Relaxed structures: Pm-3m CoGa(110) on Fm-3m Al(110)

2 cells of CoGa(110) on 2 of Al(110), with [1-1-1] along [1-1-2]; the film is strained by −0.8% and −0.8% in the plane and +0.8% along its normal. The learned potential PET-MAD placed the film on the substrate, for up to three pairs of terminations. DFT then relaxed up to 6 Å on each side of the interface, with the rest of the substrate held and the rest of the film rigid, and the same atoms of each slab alone.

The interface (18 Al, 12 Co and 12 Ga atoms), relaxed in r2SCAN+rVV10:
42
Lattice="2.8127 3.9777 0 -2.8127 3.9777 0 0 0 38.4" pbc="T T F"
Al 0 0.001 7.49
Al 0 3.978 7.49
Al 1.405 1.988 8.809
Al 1.406 5.965 8.809
Al -2.812 3.976 10.282
Al 0.001 3.976 10.282
Al -1.405 1.987 11.652
Al -1.405 5.965 11.652
Al 0 0 13.092
Al 0 3.978 13.092
Al 1.403 1.989 14.529
Al 1.403 5.967 14.529
Al -0.005 3.978 15.914
Al 2.807 3.978 15.914
Al 1.398 1.989 17.333
Al 1.398 5.966 17.333
Al -0.011 3.977 18.728
Al 2.802 3.977 18.728
Ga -0.013 1.988 20.688
Co -1.419 3.977 20.708
Co 1.394 3.977 20.708
Ga -0.013 5.966 20.688
Ga -0.013 3.977 22.734
Ga 2.8 3.977 22.734
Co 1.393 1.988 22.751
Co 1.393 5.966 22.751
Ga -0.013 1.988 24.758
Co -1.42 3.977 24.756
Co 1.393 3.977 24.756
Ga -0.013 5.966 24.758
Co 1.393 1.988 26.761
Ga -0.014 3.977 26.783
Ga 2.799 3.977 26.783
Co 1.393 5.966 26.761
Co -1.42 3.975 28.75
Co 1.393 3.975 28.75
Ga -0.014 1.986 28.79
Ga -0.014 5.964 28.79
Co 1.393 1.988 30.686
Co 1.393 5.966 30.686
Ga -0.015 3.978 30.988
Ga 2.798 3.978 30.988

The strained slab of Pm-3m CoGa(110) alone (12 Co and 12 Ga atoms), relaxed in r2SCAN+rVV10:
24
Lattice="2.8127 3.9777 0 -2.8127 3.9777 0 0 0 24" pbc="T T F"
Ga -0.019 1.988 6.753
Ga -0.019 5.965 6.752
Co -1.426 3.976 7.054
Co 1.388 3.976 7.054
Co 1.388 1.987 9.002
Ga -0.019 3.976 8.957
Ga 2.794 3.975 8.958
Co 1.388 5.964 9.002
Ga -0.018 1.987 10.974
Co -1.425 3.976 10.999
Co 1.388 3.976 10.999
Ga -0.018 5.965 10.974
Co 1.389 1.987 12.99
Ga -0.018 3.976 13.012
Ga 2.794 3.976 13.012
Co 1.388 5.965 12.99
Ga -0.019 1.986 15.019
Co -1.425 3.974 14.978
Co 1.388 3.974 14.978
Ga -0.019 5.964 15.019
Co 1.388 1.987 16.915
Co 1.388 5.965 16.915
Ga -0.02 3.977 17.217
Ga 2.793 3.977 17.217
